Relaxed surfaces of Sc6Al2N (Fm-3m)

Miller indices refer to the conventional cell with roughly a = 8.9 Å. A slab's termination, or an adsorbate's site, needn't be the most stable one. Unless it was free, the lattice is the bulk crystal's, which may come from another functional.

A (100) slab (6 Al, 3 N and 18 Sc atoms, net moment 5.9 μB), relaxed in r2SCAN with the first 9 atoms held:
27
Lattice="6.2697 0 0 0 6.2697 0 0 0 26.0241" pbc="T T F"
Al 3.135 0 11.924
Al 0 3.135 11.924
Sc 3.135 3.135 11.883
Sc 0 0 11.965
N 0 0 14.141
Sc 1.539 1.539 14.141
Sc 4.731 1.539 14.141
Sc 1.539 4.731 14.141
Sc 4.731 4.731 14.141
Sc 0 0 7.371
Sc 3.135 3.135 7.51
Al 3.135 0 7.696
Al 0 3.135 7.696
Sc 1.59 1.59 9.659
Sc 4.68 1.59 9.659
N 3.135 3.135 9.699
Sc 1.59 4.68 9.659
Sc 4.68 4.68 9.659
Sc 0 0 16.333
Al 3.135 0 16.392
Al 0 3.135 16.392
Sc 3.135 3.135 16.351
Sc 1.612 1.612 18.524
Sc 4.658 1.612 18.524
Sc 1.612 4.658 18.524
Sc 4.658 4.658 18.524
N 3.135 3.135 18.593

A (110) slab (8 Al, 4 N and 24 Sc atoms, net moment 0.6 μB), relaxed in r2SCAN:
36
Lattice="6.2697 0 0 0 8.8667 0 0 0 27.3819" pbc="T T F"
Sc 1.563 0 7.53
Sc 4.706 0 7.53
Sc 0 2.224 8.926
Sc 0 6.643 8.926
N 0 0 9.045
Al 3.135 2.102 9.044
Al 3.135 6.764 9.044
Sc 1.612 4.433 10.531
Sc 4.657 4.433 10.531
Sc 1.527 0 10.56
Sc 4.743 0 10.56
Al 0 2.236 12.102
Sc 3.135 2.257 12.125
N 3.135 4.433 12.107
Al 0 6.63 12.102
Sc 3.135 6.609 12.125
Sc 1.594 4.433 13.637
Sc 4.676 4.433 13.637
Sc 1.541 0 13.745
Sc 4.729 0 13.745
N 0 0 15.274
Sc 0 2.176 15.256
Al 3.135 2.197 15.28
Sc 0 6.691 15.256
Al 3.135 6.67 15.28
Sc 1.608 4.433 16.822
Sc 4.661 4.433 16.822
Sc 1.522 0 16.851
Sc 4.747 0 16.851
Al 0 2.331 18.338
N 3.135 4.433 18.337
Al 0 6.536 18.338
Sc 3.135 2.21 18.456
Sc 3.135 6.657 18.456
Sc 1.571 4.433 19.852
Sc 4.698 4.433 19.852

A (311) slab (8 Al, 4 N and 24 Sc atoms, net moment 9.4 μB), relaxed in r2SCAN:
36
Lattice="6.2697 0 0 -3.1349 10.3972 0 0 0 24.3306" pbc="T T F"
Sc 0 3.162 7.469
Sc -1.482 7.992 7.547
Sc 1.482 7.992 7.547
Al 3.135 2.79 7.738
N 0 9.367 8.223
Sc 1.605 0.449 8.689
Sc 4.665 0.449 8.689
Sc 3.135 5.551 8.79
Al 0 5.726 8.944
Al 3.135 8.499 10.112
Sc 1.59 3.312 10.159
Sc 4.68 3.312 10.159
Sc 0 8.548 10.2
N 3.135 4.73 10.846
Sc 0 0.886 11.492
Al 3.135 0.938 11.488
Sc -1.611 6.132 11.452
Sc 1.611 6.132 11.452
Al 0 3.788 12.842
Sc 3.135 3.84 12.839
Sc -1.611 8.991 12.879
Sc 1.611 8.991 12.879
N 3.135 10.393 13.485
Sc 0 6.576 14.131
Sc 1.545 1.413 14.171
Sc 4.725 1.413 14.171
Al 3.135 6.624 14.218
Al 0 9.397 15.387
Sc 3.135 9.573 15.54
Sc 1.53 4.277 15.642
Sc 4.74 4.277 15.642
N 0 5.756 16.107
Al 0 1.936 16.593
Sc -1.482 7.131 16.784
Sc 1.482 7.131 16.784
Sc 3.135 1.564 16.861
